Relaxed structures: Fm-3m Ir(111) on P63/mmc NbSe2(0001)

7 cells of Ir(111) on 4 of NbSe2(0001), with [12-3] along [11-20]; the film is strained by −3.3% and −3.3% in the plane and +1.8% along its normal. The learned potential PET-MAD placed the film on the substrate, for up to three pairs of terminations. DFT then relaxed up to 6 Å on each side of the interface, with the rest of the substrate held and the rest of the film rigid, and the same atoms of each slab alone.

The interface (Ir42Nb8Se16), relaxed in r2SCAN+rVV10:
66
Lattice="6.9332 0 0 -3.4666 6.0043 0 0 0 38.4" pbc="T T F"
Se -0.009 2.002 7.599
Se 3.458 2.002 7.599
Se -1.742 5.004 7.599
Se 1.724 5.004 7.599
Nb 3.461 0.002 9.267
Nb 6.928 0.002 9.267
Nb 1.728 3.004 9.267
Nb 5.194 3.004 9.267
Se -0.006 2.007 10.916
Se 3.461 2.007 10.916
Se -1.739 5.009 10.916
Se 1.727 5.009 10.916
Se 0.012 3.998 13.81
Se 1.774 1.039 13.889
Se 5.162 0.998 13.89
Se 3.501 3.954 13.887
Nb -3.452 5.998 15.418
Nb -1.614 3.025 15.532
Nb 1.671 3.079 15.533
Nb -0.021 5.891 15.535
Se 5.214 0.893 17.114
Se 1.657 1.05 17.115
Se 3.57 4.053 17.118
Se 0.012 3.994 17.335
Ir 5.462 0.31 19.516
Ir 1.042 1.134 19.514
Ir 3.965 4.549 19.524
Ir 3.491 1.996 19.732
Ir -0.967 2.854 19.703
Ir 1.512 3.712 19.708
Ir -0.47 5.432 19.703
Ir -3.443 6.001 21.793
Ir 2.501 0.839 21.887
Ir 4.988 1.72 21.887
Ir 0.526 2.559 21.883
Ir 2.982 3.432 21.887
Ir -1.475 4.284 21.88
Ir 1.02 5.153 21.882
Ir 3.989 0.565 24.117
Ir -0.472 1.419 24.11
Ir 2.001 2.276 24.119
Ir 4.477 3.144 24.117
Ir 0.023 3.996 24.128
Ir 2.5 4.857 24.112
Ir -1.961 5.712 24.113
Ir 5.472 0.279 26.378
Ir 1.015 1.137 26.378
Ir 3.491 1.995 26.378
Ir -0.966 2.852 26.378
Ir 1.51 3.71 26.378
Ir 3.986 4.568 26.378
Ir -0.471 5.426 26.378
Ir 2.503 0.85 28.612
Ir 4.979 1.707 28.612
Ir 0.522 2.565 28.612
Ir 2.998 3.423 28.612
Ir -1.459 4.28 28.612
Ir 1.017 5.138 28.612
Ir -3.44 5.996 28.612
Ir 3.987 0.563 30.825
Ir -0.47 1.421 30.825
Ir 2.006 2.279 30.825
Ir 4.482 3.137 30.825
Ir 0.025 3.994 30.825
Ir 2.501 4.852 30.825
Ir -1.956 5.71 30.825

The strained slab of Fm-3m Ir(111) alone (Ir42), relaxed in r2SCAN+rVV10:
42
Lattice="6.9332 0 0 -3.4666 6.0043 0 0 0 25.6" pbc="T T F"
Ir 5.474 0.28 7.212
Ir 1.017 1.138 7.212
Ir 3.493 1.995 7.212
Ir -0.964 2.853 7.212
Ir 1.512 3.711 7.212
Ir 3.988 4.569 7.212
Ir -0.469 5.426 7.212
Ir 2.504 0.852 9.427
Ir 4.98 1.71 9.427
Ir 0.523 2.567 9.427
Ir 2.999 3.425 9.427
Ir -1.458 4.283 9.427
Ir 1.018 5.141 9.427
Ir -3.439 5.998 9.427
Ir 3.983 0.566 11.672
Ir -0.474 1.424 11.672
Ir 2.002 2.281 11.672
Ir 4.479 3.139 11.672
Ir 0.021 3.997 11.672
Ir 2.498 4.855 11.672
Ir -1.96 5.712 11.672
Ir 5.473 0.279 13.93
Ir 1.016 1.137 13.93
Ir 3.492 1.995 13.93
Ir -0.965 2.853 13.93
Ir 1.511 3.71 13.93
Ir 3.987 4.568 13.93
Ir -0.47 5.426 13.93
Ir 2.504 0.85 16.165
Ir 4.98 1.707 16.165
Ir 0.523 2.565 16.165
Ir 2.999 3.423 16.165
Ir -1.458 4.281 16.165
Ir 1.018 5.138 16.165
Ir -3.439 5.996 16.165
Ir 3.988 0.564 18.377
Ir -0.469 1.421 18.377
Ir 2.007 2.279 18.377
Ir 4.483 3.137 18.377
Ir 0.026 3.994 18.377
Ir 2.502 4.852 18.377
Ir -1.955 5.71 18.377
